Relaxed structures from a DFT study of an O vacancy near the interface of HfO2/SiO2 on Si(001)

They can include metastable forms and reference structures, such as a clean host or a free molecule. Learned potentials proposed many of the starting structures, and made any amorphous part.

A periodic cell (H4Hf33O129Si122, charge +1, net moment 1 μB), relaxed in r2SCAN:
288
Lattice="10.8885 0 0 0 10.8885 0 1.0762 -0.3654 37.9438" pbc="T T T"
Si 4.138 3.774 0.194
O 8.347 8.132 0.164
Si 9.511 9.27 0.235
Si 1.633 1.799 0.292
Si 2.059 7.046 0.353
Si 4.147 9.39 0.39
Si 7.197 7.04 0.519
Si 7.692 1.853 0.602
Si 9.302 3.671 0.627
Si 2.86 0.096 1.526
Si 0.302 8.158 1.516
Si 5.74 2.729 1.606
Si 3.137 5.439 1.631
Si 8.587 0.026 1.724
Si 0.221 2.807 1.832
Si 8.339 5.439 1.78
Si 5.669 8.256 1.776
Si 4.322 1.363 2.942
Si 1.588 9.564 2.95
Si 1.672 4.185 3.044
Si 9.837 6.823 2.98
Si 6.977 4.103 3.113
Si 4.398 6.796 3.096
Si 7.104 9.61 3.055
Si 9.894 1.321 3.171
Si 2.963 8.199 4.34
Si 5.683 0.043 4.378
Si 3.008 2.748 4.355
Si 8.42 2.719 4.4
Si 0.286 5.508 4.402
Si 8.468 8.188 4.363
Si 0.336 -0.037 4.48
Si 5.705 5.467 4.506
Si 9.801 4.105 5.74
Si 4.34 9.54 5.738
Si 1.681 1.386 5.773
Si 7.043 1.388 5.758
Si 4.316 4.092 5.788
Si 7.118 6.842 5.78
Si 1.621 6.869 5.756
Si 9.799 9.521 5.782
Si 3.015 0.022 7.143
Si 8.416 0.015 7.095
Si 0.273 2.738 7.108
Si 5.701 2.746 7.126
Si 2.963 5.487 7.109
Si 8.456 5.459 7.138
Si 0.261 8.175 7.149
Si 5.716 8.193 7.116
Si 4.375 1.387 8.506
Si 9.771 1.375 8.46
Si 1.615 4.128 8.471
Si 7.06 4.098 8.485
Si 4.346 6.818 8.477
Si 9.798 6.819 8.52
Si 1.626 9.541 8.487
Si 7.08 9.556 8.483
Si 11.107 -0.011 9.817
Si 8.4 2.717 9.841
Si 3.006 2.792 9.817
Si 5.7 5.456 9.849
Si 3.001 8.188 9.846
Si 5.746 0.031 9.855
Si 11.148 5.451 9.869
Si 8.416 8.186 9.862
Si 1.611 1.392 11.062
Si 9.732 4.096 11.186
Si 1.631 6.828 11.208
Si 7.036 6.828 11.214
Si 4.401 9.546 11.189
Si 7.076 1.366 11.276
Si 4.365 4.112 11.26
Si 9.752 9.544 11.256
Si 3.012 0.095 12.395
Si 11.104 2.664 12.424
Si 5.721 2.733 12.649
Si 3.008 5.519 12.596
Si 8.384 5.471 12.57
Si 5.722 8.189 12.626
Si 11.152 8.178 12.572
Si 8.372 -0.034 12.689
Si 1.568 4.048 13.707
Si 1.71 9.614 13.737
Si 4.32 1.321 13.932
Si 9.824 1.334 13.92
Si 9.773 6.824 13.935
Si 7.053 4.129 14.021
Si 4.29 6.926 14.041
Si 7.038 9.49 14.153
Si 2.655 2.521 15.064
Si 10.976 5.186 15.076
Si 0.592 0.186 15.156
Si 8.764 2.974 15.185
Si 3.31 8.778 15.222
Si 5.129 10.406 15.242
Si 5.882 5.769 15.307
Si 8.27 7.853 15.46
O 1.605 1.387 15.608
O 9.882 4.085 15.683
O 7.091 6.768 15.764
H 0.878 5.809 16.161
O 3.065 3.344 16.406
O 8.197 2.196 16.509
H 5.407 -0.05 16.643
O 11.22 10.244 16.552
O 5.135 5.411 16.713
O 2.511 8.65 16.685
O 8.928 8.112 16.954
Si 1.301 9.359 17.529
O 6.471 3.539 17.891
Si 7.864 2.718 18.003
Si 2.593 3.392 17.952
O 10.04 5.921 17.985
O 1.068 3.983 18.084
Si 5.316 4.647 18.115
Si 9.8 7.512 18.193
O 11.239 8.251 18.23
O 9.218 3.483 18.508
O 2.682 1.908 18.565
O 3.827 4.223 18.633
Si 10.5 4.503 18.641
O 1.976 10.265 18.69
O 7.463 1.499 18.963
O 5.947 5.565 19.296
Si 2.066 0.769 19.512
O 9.014 7.738 19.63
O 11.448 1.284 19.875
O 6.66 10.075 19.98
O 10.711 4.754 20.219
Si 7.53 0.548 20.251
O 9.123 0.252 20.452
Si 6.359 5.179 20.813
O 2.922 0.593 20.87
Si 10.391 1.034 21.045
O 7.804 4.534 21.109
Si 9.18 7.987 21.226
Hf 5.979 8.799 21.294
O 5.257 4.147 21.447
O 6.341 6.652 21.52
O 7.064 1.215 21.642
O 10.332 8.962 21.61
O 3.232 5.755 21.678
Hf 9.701 4.468 21.819
O 10.02 2.416 21.897
O 4.133 8.232 21.923
O 7.827 8.556 22.043
O 9.306 6.58 22.09
O 2.811 3.147 22.176
Si 3.862 4.359 22.202
O 1.531 7.7 22.153
O 11.065 0.292 22.325
Si 2.99 7.18 22.382
O 5.39 10.268 22.569
Hf 3.111 1.039 22.779
Hf 0.675 9.237 23.123
O 11.261 4.814 23.157
Hf 7.548 6.622 23.325
O 2.569 9.96 23.295
Hf 6.552 0.855 23.522
O 4.871 1.954 23.574
O 1.569 1.819 23.758
Hf 10.41 1.551 23.936
O 3.814 4.585 23.866
O 6.437 5 23.851
O 8.38 1.989 24.012
O 8.827 4.861 23.958
O 3.312 7.19 24.061
O 5.853 7.6 24.062
Hf 4.424 9.184 24.114
Hf 1.813 3.831 24.184
Hf 10.391 6.035 24.732
O 11.429 7.828 24.661
O 10.592 10.609 24.718
O 8.681 7.445 24.794
O 6.194 10.149 24.887
Hf 7.478 3.607 25.026
Hf 5.004 5.92 25.004
O 3.695 0.343 25.066
O 10.959 3.066 25.267
O 6.546 1.674 25.549
O 1.335 5.479 25.482
Hf 4.505 2.208 25.709
O 2.68 3.018 25.922
O 5.555 4.011 25.966
Hf 2.127 7.313 26.004
O 3.684 8.771 26.021
O 6.642 6.288 26.364
O 3.721 6.007 26.535
O 8.568 9.756 26.525
O 9.729 5.985 26.608
Hf 6.799 -0.236 26.743
O 1.412 0.772 26.849
Hf 8.255 7.581 26.784
Hf 10.491 10.416 26.758
O 7.944 3.763 26.935
O 1.248 9.115 26.856
Hf 2.992 10.48 26.883
O 9.876 1.439 27.051
Hf 0.906 2.716 27.16
O 4.631 0.927 27.372
O 6.426 8.856 27.581
Hf 6.453 4.928 27.916
O 9.941 7.932 28.012
O 1.902 6.893 28.074
O 7.207 1.124 28.211
O 10.345 3.906 28.207
Hf 8.822 2.494 28.366
O 2.194 3.787 28.352
O 4.851 3.698 28.516
Hf 3.338 5.464 28.516
O 7.983 6.164 28.575
Hf 9.915 5.854 28.738
O 2.76 9.707 28.839
O 5.162 6.421 28.89
Hf 11.704 8.5 28.948
O 10.594 10.314 28.853
Hf 5.526 1.858 29.218
O 0.896 1.878 29.341
O 7.232 3.446 29.43
Hf 5.673 8.383 29.401
O 5.307 10.517 29.709
O 3.66 1.527 29.95
O 11.021 6.952 30.115
Hf 2.296 2.983 30.244
O 9.245 1.877 30.272
O 2.815 5.09 30.417
O 7.302 8.286 30.371
Hf 10.874 0.489 30.515
Hf 3.47 10.367 30.542
O 9.479 4.663 30.731
O 0.987 9.368 30.85
O 4.321 8.514 30.945
O 5.816 2.416 31.305
Hf 7.87 3.224 31.377
O 1.89 0.89 31.624
O 0.967 3.663 31.743
Si 7.655 8.397 31.939
Si 10.497 4.533 31.967
O 6.972 4.884 32.115
Hf 11.115 7.889 32.1
O 9.878 -0.041 32.169
O 3.52 3.417 32.163
O 9.116 7.825 32.168
O 2.318 7.211 32.269
O 7.419 9.921 32.434
Hf 2.461 5.187 32.495
O 7.858 1.658 32.636
Si 4.804 2.553 32.581
O 11.155 5.836 32.632
O 6.445 7.572 32.738
O 3.09 9.872 32.785
Si 8.463 0.196 32.868
O 4.153 1.145 33.048
O 4.63 5.956 32.974
Hf 3.945 7.988 32.985
Si 2.633 0.521 33.051
O 9.531 3.694 33.055
Si 6.275 5.945 33.082
O 5.562 3.179 33.915
O 11.136 8.696 33.916
O 1.743 0.916 34.309
O 8.594 0.057 34.516
O 2.322 5.15 34.455
O 7.037 5.839 34.538
Si 9.51 3.483 34.688
O 3.283 7.6 34.824
O 8.045 2.715 35.139
O 10.669 2.465 35.157
O 9.156 7.501 35.219
Si 6.245 2.815 35.312
Si 10.687 8.128 35.346
O 9.38 4.909 35.37
Si 1.384 2.022 35.467
Si 8.313 6.158 35.512
Si 2.332 6.424 35.455
Si 7.933 0.997 35.595
O 6.309 1.204 35.598
O 11.696 6.921 35.729
O 5.842 3.688 36.58
O 10.791 9.227 36.568
O 1.746 1.265 36.873
O 2.818 5.894 36.907
O 8.582 0.848 37.011
O 7.714 6.138 37.01
H 5.911 9.563 37.124
H 10.851 3.713 37.226
O 3.956 2.412 37.771
O 4.17 7.865 37.842

A periodic cell (H4Hf33O129Si122, charge +2), relaxed in r2SCAN:
288
Lattice="10.8885 0 0 0 10.8885 0 1.0762 -0.3654 37.9438" pbc="T T T"
O 8.324 8.118 0.233
Si 9.472 9.265 0.224
O 2.881 2.742 0.257
Si 4.036 3.885 0.251
Si 2.011 7.046 0.327
Si 1.61 1.743 0.393
Si 4.119 9.389 0.373
Si 7.526 1.807 0.512
Si 7.21 6.962 0.466
Si 9.203 3.59 0.555
Si 0.257 8.149 1.536
Si 2.846 0.049 1.598
Si 5.698 2.799 1.631
Si 8.49 0.03 1.693
Si 3.033 5.481 1.72
Si 5.642 8.2 1.725
Si 0.097 2.765 1.837
Si 8.331 5.379 1.784
Si 4.288 1.389 2.939
Si 1.567 4.157 3.039
Si 9.798 6.796 2.972
Si 1.542 9.537 2.976
Si 7.045 9.578 3.014
Si 6.942 4.11 3.14
Si 4.35 6.819 3.11
Si 9.784 1.3 3.174
Si 5.642 0.038 4.37
Si 2.941 2.741 4.365
Si 8.357 2.713 4.443
Si 0.222 5.488 4.434
Si 2.92 8.2 4.388
Si 8.413 8.17 4.359
Si 5.652 5.472 4.523
Si 0.264 10.841 4.482
Si 4.297 9.556 5.747
Si 1.613 1.376 5.77
Si 6.989 1.365 5.772
Si 4.261 4.085 5.785
Si 9.743 4.096 5.766
Si 1.577 6.845 5.768
Si 7.064 6.84 5.787
Si 9.745 9.501 5.779
Si 8.37 -0.002 7.117
Si 0.223 2.731 7.135
Si 5.643 2.734 7.141
Si 2.919 5.472 7.137
Si 5.67 8.197 7.137
Si 2.958 0.024 7.16
Si 8.397 5.454 7.165
Si 0.212 8.161 7.163
Si 4.319 1.384 8.519
Si 9.723 1.364 8.471
Si 1.569 4.117 8.489
Si 7.005 4.087 8.494
Si 4.303 6.814 8.485
Si 9.748 6.812 8.531
Si 1.578 9.532 8.491
Si 7.034 9.547 8.5
Si 11.062 -0.02 9.84
Si 5.698 0.028 9.878
Si 8.352 2.708 9.865
Si 2.96 2.786 9.851
Si 5.654 5.45 9.874
Si 11.103 5.447 9.892
Si 2.957 8.184 9.865
Si 8.372 8.177 9.891
Si 1.569 1.378 11.079
Si 9.689 4.089 11.198
Si 1.59 6.824 11.219
Si 6.994 6.818 11.232
Si 4.361 9.534 11.2
Si 7.029 1.36 11.293
Si 4.323 4.106 11.28
Si 9.71 9.538 11.271
Si 2.972 0.086 12.429
Si 11.066 2.656 12.455
Si 2.967 5.519 12.621
Si 8.344 5.458 12.605
Si 11.112 8.171 12.597
Si 8.331 -0.041 12.714
Si 5.682 2.731 12.681
Si 5.685 8.185 12.655
Si 1.53 4.05 13.72
Si 1.673 9.599 13.756
Si 9.789 1.32 13.933
Si 9.74 6.814 13.949
Si 4.285 1.313 13.952
Si 7.015 4.118 14.048
Si 4.249 6.926 14.056
Si 7.004 9.485 14.174
Si 2.621 2.529 15.095
Si 10.949 5.185 15.111
Si 0.559 0.176 15.196
Si 8.732 2.955 15.227
Si 5.842 5.767 15.347
Si 3.277 8.777 15.259
Si 5.103 10.411 15.277
Si 8.25 7.847 15.495
O 1.564 1.392 15.602
O 9.853 4.075 15.672
O 7.063 6.764 15.754
H 0.859 5.812 16.183
O 3.041 3.352 16.416
O 8.183 2.167 16.533
O 11.202 10.231 16.574
H 5.392 -0.042 16.671
O 5.085 5.434 16.735
O 2.483 8.644 16.703
O 8.916 8.104 16.962
Si 1.281 9.354 17.576
O 6.473 3.574 17.826
Si 7.842 2.726 18.031
Si 2.578 3.389 17.981
O 10.021 5.911 17.968
O 1.055 3.986 18.075
Si 5.309 4.655 18.14
Si 9.781 7.496 18.222
O 11.223 8.233 18.236
O 2.67 1.893 18.55
O 9.214 3.479 18.493
O 3.823 4.212 18.643
Si 10.489 4.503 18.665
O 1.968 10.268 18.704
O 7.391 1.533 18.988
O 5.958 5.572 19.293
Si 2.069 0.773 19.543
O 8.989 7.737 19.63
O 0.567 1.294 19.888
O 6.656 10.081 19.98
O 10.716 4.772 20.221
Si 7.519 0.554 20.264
O 9.124 0.288 20.394
Si 6.39 5.202 20.82
O 2.943 0.598 20.875
Si 10.378 1.051 21.048
O 7.832 4.536 21.069
Si 9.192 8.008 21.23
Hf 5.989 8.821 21.332
O 5.281 4.169 21.433
O 6.389 6.68 21.503
O 10.374 8.967 21.551
O 7.085 1.21 21.661
O 3.249 5.768 21.656
Hf 9.711 4.48 21.846
O 10.023 2.437 21.886
O 4.136 8.242 21.857
O 9.316 6.598 22.078
O 1.541 7.704 22.144
O 7.859 8.596 22.057
O 2.852 3.151 22.164
Si 3.885 4.378 22.192
O 11.017 0.29 22.329
Si 3.007 7.197 22.361
O 5.37 10.302 22.583
Hf 3.153 1.047 22.8
O 11.292 4.832 23.141
Hf 0.685 9.243 23.114
Hf 7.58 6.663 23.339
O 2.572 9.968 23.282
Hf 6.573 0.86 23.551
O 4.902 1.978 23.591
O 1.582 1.823 23.724
O 3.834 4.617 23.847
O 6.468 5.031 23.808
O 8.858 4.879 23.941
Hf 10.427 1.549 23.954
O 8.403 1.999 24.002
O 3.342 7.225 24.038
O 5.872 7.641 24.023
Hf 4.423 9.212 24.132
Hf 1.842 3.839 24.169
Hf 10.428 6.045 24.734
O 11.46 7.84 24.654
O 10.63 10.612 24.726
O 8.732 7.469 24.787
O 6.212 10.157 24.896
Hf 7.498 3.622 25.003
Hf 5.033 5.942 24.973
O 3.707 0.349 25.051
O 10.992 3.089 25.248
O 1.377 5.491 25.465
O 6.578 1.683 25.551
Hf 4.538 2.218 25.724
O 2.709 3.021 25.894
O 5.584 4.029 25.915
Hf 2.15 7.329 26.006
O 3.708 8.785 26.032
O 6.695 6.287 26.309
O 3.757 6.035 26.503
O 8.599 9.778 26.52
O 9.784 6.002 26.607
Hf 6.814 -0.241 26.759
O 1.447 0.788 26.844
Hf 8.293 7.598 26.781
Hf 10.516 10.434 26.779
O 7.99 3.768 26.897
O 1.271 9.129 26.868
Hf 3.01 10.487 26.903
O 9.916 1.467 27.02
Hf 0.924 2.727 27.142
O 4.683 0.898 27.349
O 6.497 8.816 27.557
Hf 6.5 4.927 27.873
O 9.964 7.945 28.025
O 1.936 6.91 28.069
O 7.258 1.139 28.189
O 10.378 3.92 28.204
O 2.223 3.801 28.314
Hf 8.865 2.503 28.366
O 4.893 3.668 28.422
Hf 3.368 5.478 28.48
O 8.01 6.179 28.54
Hf 9.941 5.861 28.743
O 5.213 6.391 28.843
O 2.759 9.73 28.868
O 10.605 10.34 28.865
Hf 0.821 8.519 28.969
Hf 5.585 1.892 29.178
O 0.903 1.867 29.342
O 7.284 3.48 29.39
Hf 5.764 8.325 29.381
O 5.402 10.479 29.643
O 3.719 1.511 29.887
O 11.06 6.936 30.117
Hf 2.337 2.964 30.181
O 9.255 1.887 30.27
O 2.922 5.106 30.381
O 7.374 8.195 30.372
Hf 3.61 10.368 30.509
Hf 10.877 0.492 30.575
O 9.508 4.675 30.749
O 4.403 8.475 30.895
O 0.89 9.363 30.881
O 5.835 2.533 31.218
Hf 7.91 3.247 31.374
O 1.924 0.853 31.6
O 1.036 3.704 31.625
Si 7.696 8.408 31.938
Si 10.559 4.509 31.954
O 3.451 3.345 32.072
O 7.061 4.912 32.106
Hf 11.145 7.862 32.113
O 9.155 7.848 32.222
O 9.859 0.106 32.277
O 2.379 7.204 32.253
O 7.439 9.957 32.303
Hf 2.495 5.178 32.429
Si 4.8 2.58 32.473
O 7.776 1.722 32.637
O 11.223 5.812 32.633
O 3.169 9.821 32.714
O 4.285 1.067 32.798
O 6.488 7.592 32.762
Si 8.381 0.257 32.906
O 4.711 5.938 32.939
Hf 4.042 7.95 32.934
Si 2.753 0.474 32.963
O 9.766 3.584 33.069
Si 6.357 5.942 33.092
O 5.308 3.277 33.862
O 11.2 8.709 33.923
O 2.051 0.887 34.322
O 2.449 5.154 34.42
O 8.227 0.071 34.537
O 7.164 5.842 34.518
Si 10.003 3.437 34.716
O 3.411 7.599 34.818
O 11.54 2.921 35.078
O 8.817 2.501 35.277
O 9.628 4.905 35.288
O 9.253 7.46 35.266
Si 10.76 8.113 35.335
Si 2.107 2.109 35.402
Si 4.969 2.72 35.368
Si 2.44 6.429 35.407
Si 7.793 1.259 35.531
O 6.179 1.594 35.55
Si 8.477 6.049 35.451
O 11.822 6.957 35.733
O 5.303 3.799 36.586
O 10.815 9.203 36.592
O 1.973 1.357 36.863
O 2.861 5.869 36.897
O 8.133 0.778 37.045
O 7.862 5.981 36.972
H 5.842 9.597 37.111
H 10.802 3.678 37.198
O 4.107 7.887 37.874

A periodic cell (H4Hf33O129Si122, charge +2, net moment 2 μB), relaxed in r2SCAN:
288
Lattice="10.8885 0 0 0 10.8885 0 1.0762 -0.3654 37.9438" pbc="T T T"
Si 4.144 3.776 0.181
O 8.348 8.137 0.185
Si 9.513 9.272 0.224
Si 1.631 1.803 0.28
Si 2.06 7.045 0.339
Si 4.149 9.394 0.381
Si 7.197 7.04 0.51
Si 7.695 1.854 0.59
Si 9.305 3.676 0.62
Si 2.86 0.099 1.52
Si 0.304 8.159 1.511
Si 5.743 2.731 1.602
Si 3.139 5.439 1.625
Si 8.589 0.029 1.719
Si 0.221 2.81 1.829
Si 8.34 5.439 1.779
Si 5.67 8.259 1.772
Si 4.323 1.365 2.933
Si 1.587 9.567 2.941
Si 1.674 4.188 3.035
Si 9.839 6.825 2.971
Si 7.105 9.613 3.046
Si 6.976 4.105 3.108
Si 4.396 6.799 3.087
Si 9.893 1.325 3.165
Si 2.962 8.202 4.337
Si 5.684 0.046 4.374
Si 3.009 2.749 4.352
Si 8.419 2.722 4.399
Si 0.285 5.508 4.398
Si 8.468 8.19 4.359
Si 0.336 -0.036 4.476
Si 5.703 5.47 4.502
Si 9.801 4.107 5.734
Si 1.621 6.869 5.749
Si 4.34 9.544 5.729
Si 1.679 1.387 5.765
Si 7.043 1.389 5.753
Si 4.317 4.094 5.782
Si 7.116 6.843 5.771
Si 9.799 9.523 5.775
Si 3.014 0.023 7.142
Si 8.415 0.015 7.096
Si 0.272 2.74 7.108
Si 5.701 2.747 7.127
Si 2.962 5.488 7.109
Si 8.454 5.46 7.138
Si 0.261 8.176 7.148
Si 5.715 8.194 7.115
Si 4.373 1.389 8.501
Si 9.77 1.376 8.455
Si 1.614 4.129 8.467
Si 7.059 4.1 8.481
Si 4.346 6.819 8.471
Si 9.796 6.821 8.514
Si 1.625 9.542 8.481
Si 7.078 9.556 8.478
Si 11.105 -0.011 9.821
Si 8.399 2.717 9.847
Si 3.005 2.793 9.822
Si 3 8.189 9.849
Si 5.744 0.031 9.859
Si 5.699 5.457 9.855
Si 11.147 5.454 9.871
Si 8.414 8.185 9.866
Si 1.61 1.39 11.06
Si 9.731 4.099 11.184
Si 1.63 6.829 11.204
Si 7.035 6.828 11.215
Si 4.402 9.543 11.187
Si 7.072 1.365 11.276
Si 4.364 4.112 11.26
Si 9.75 9.545 11.254
Si 3.01 0.094 12.409
Si 11.105 2.664 12.435
Si 3.005 5.52 12.602
Si 8.383 5.468 12.585
Si 5.722 8.19 12.638
Si 11.148 8.175 12.579
Si 8.368 -0.037 12.695
Si 5.718 2.733 12.659
Si 1.565 4.054 13.708
Si 1.708 9.607 13.738
Si 4.319 1.32 13.938
Si 9.823 1.329 13.916
Si 9.773 6.822 13.939
Si 7.05 4.126 14.027
Si 4.284 6.93 14.042
Si 7.037 9.491 14.159
Si 2.651 2.527 15.078
Si 10.978 5.187 15.093
Si 0.59 0.18 15.171
Si 8.763 2.964 15.205
Si 3.306 8.78 15.241
Si 5.874 5.769 15.326
Si 5.132 10.413 15.258
Si 8.274 7.851 15.477
O 1.599 1.388 15.597
O 9.884 4.08 15.672
O 7.091 6.767 15.753
H 0.882 5.809 16.175
O 3.056 3.349 16.412
O 8.201 2.181 16.517
O 11.222 10.235 16.555
H 5.418 -0.043 16.655
O 5.121 5.425 16.722
O 2.506 8.647 16.691
O 8.93 8.108 16.959
Si 1.298 9.355 17.549
O 6.476 3.552 17.849
Si 7.858 2.719 18.013
Si 2.589 3.391 17.968
O 10.038 5.915 17.976
O 1.065 3.985 18.084
Si 5.318 4.647 18.124
Si 9.797 7.503 18.21
O 11.237 8.243 18.232
O 9.219 3.481 18.498
O 2.679 1.9 18.559
O 3.83 4.217 18.635
Si 10.497 4.502 18.655
O 1.976 10.267 18.693
O 7.431 1.514 18.973
O 5.956 5.559 19.296
Si 2.068 0.771 19.526
O 9.006 7.731 19.631
O 11.451 1.287 19.878
O 6.656 10.076 19.977
O 10.708 4.759 20.224
Si 7.524 0.548 20.256
O 9.123 0.264 20.424
Si 6.364 5.181 20.821
O 2.93 0.592 20.873
Si 10.385 1.037 21.044
O 7.809 4.529 21.1
Si 9.178 7.989 21.231
Hf 5.978 8.806 21.305
O 5.259 4.15 21.446
O 6.35 6.657 21.517
O 10.34 8.962 21.589
O 7.072 1.208 21.65
O 3.234 5.754 21.674
Hf 9.698 4.468 21.834
O 10.016 2.419 21.892
O 4.132 8.231 21.912
O 7.831 8.566 22.047
O 9.302 6.582 22.09
O 1.531 7.699 22.147
O 2.818 3.144 22.175
Si 3.864 4.36 22.205
O 11.047 0.289 22.323
Si 2.991 7.18 22.379
O 5.381 10.276 22.572
Hf 3.119 1.039 22.791
Hf 0.674 9.234 23.118
O 11.264 4.816 23.156
Hf 7.548 6.631 23.333
O 2.564 9.959 23.292
Hf 6.554 0.855 23.533
O 4.877 1.96 23.58
O 1.566 1.817 23.751
O 6.439 5.005 23.848
Hf 10.408 1.549 23.939
O 3.814 4.588 23.866
O 8.38 1.992 24.012
O 8.829 4.862 23.953
O 3.313 7.194 24.058
O 5.852 7.606 24.057
Hf 4.42 9.187 24.118
Hf 1.814 3.83 24.185
Hf 10.393 6.034 24.736
O 11.43 7.826 24.656
O 10.593 10.607 24.717
O 8.686 7.447 24.797
O 6.191 10.15 24.89
Hf 7.477 3.609 25.027
Hf 5.004 5.922 25.003
O 3.692 0.345 25.059
O 10.96 3.067 25.265
O 1.337 5.478 25.482
O 6.549 1.674 25.554
Hf 4.508 2.211 25.715
O 2.68 3.016 25.919
O 5.555 4.014 25.962
Hf 2.127 7.313 26.003
O 3.683 8.772 26.021
O 6.643 6.287 26.36
O 3.722 6.009 26.533
O 8.567 9.757 26.525
O 9.729 5.982 26.609
Hf 6.797 -0.24 26.748
O 1.41 0.772 26.847
Hf 8.254 7.582 26.788
Hf 10.49 10.415 26.757
O 7.943 3.762 26.935
O 1.247 9.114 26.854
Hf 2.99 10.481 26.881
O 9.875 1.44 27.048
Hf 0.904 2.716 27.159
O 4.631 0.922 27.37
O 6.432 8.848 27.582
Hf 6.453 4.928 27.915
O 9.94 7.931 28.012
O 1.9 6.891 28.072
O 7.207 1.121 28.214
O 10.344 3.903 28.208
Hf 8.821 2.493 28.364
O 2.195 3.785 28.35
O 4.851 3.692 28.51
Hf 3.336 5.464 28.512
O 7.982 6.163 28.575
Hf 9.914 5.852 28.737
O 2.757 9.705 28.835
O 5.161 6.416 28.889
Hf 11.704 8.499 28.945
O 10.593 10.313 28.852
Hf 5.526 1.856 29.216
O 0.896 1.875 29.342
O 7.23 3.443 29.431
Hf 5.676 8.378 29.4
O 5.305 10.509 29.703
O 3.662 1.522 29.953
O 11.019 6.952 30.117
Hf 2.297 2.98 30.241
O 9.243 1.875 30.274
O 2.814 5.09 30.415
O 7.304 8.282 30.374
Hf 10.874 0.488 30.513
Hf 3.469 10.362 30.536
O 9.477 4.661 30.731
O 0.991 9.367 30.848
O 4.321 8.507 30.944
O 5.818 2.409 31.308
Hf 7.871 3.219 31.373
O 1.892 0.888 31.625
O 0.969 3.662 31.742
Si 7.656 8.396 31.941
Si 10.499 4.533 31.964
O 6.976 4.88 32.118
Hf 11.114 7.887 32.091
O 9.881 -0.045 32.17
O 3.522 3.416 32.16
O 9.116 7.824 32.178
O 2.318 7.21 32.271
O 7.418 9.92 32.437
Hf 2.461 5.185 32.487
O 7.862 1.658 32.645
Si 4.803 2.552 32.579
O 11.156 5.835 32.632
O 6.445 7.571 32.742
O 3.098 9.871 32.785
Si 8.465 0.194 32.866
Si 2.635 0.517 33.049
O 4.63 5.953 32.975
Hf 3.948 7.986 32.977
O 4.15 1.151 33.065
O 9.537 3.694 33.057
Si 6.275 5.942 33.078
O 5.562 3.184 33.915
O 11.144 8.692 33.915
O 1.738 0.902 34.31
O 8.599 0.052 34.518
O 2.318 5.145 34.455
O 7.037 5.836 34.54
Si 9.514 3.484 34.684
O 3.288 7.599 34.827
O 8.048 2.716 35.142
O 10.669 2.467 35.169
O 9.161 7.499 35.228
Si 6.25 2.816 35.303
Si 10.693 8.124 35.339
O 9.382 4.905 35.378
Si 2.334 6.422 35.444
Si 1.383 2.017 35.452
Si 8.315 6.155 35.505
Si 7.934 0.998 35.587
O 6.311 1.206 35.602
O 11.702 6.924 35.744
O 5.847 3.688 36.579
O 10.79 9.227 36.566
O 1.743 1.272 36.873
O 2.823 5.889 36.903
O 8.577 0.846 37.011
O 7.716 6.139 37.009
H 5.913 9.569 37.119
H 10.859 3.731 37.227
O 3.959 2.415 37.78
O 4.172 7.868 37.846
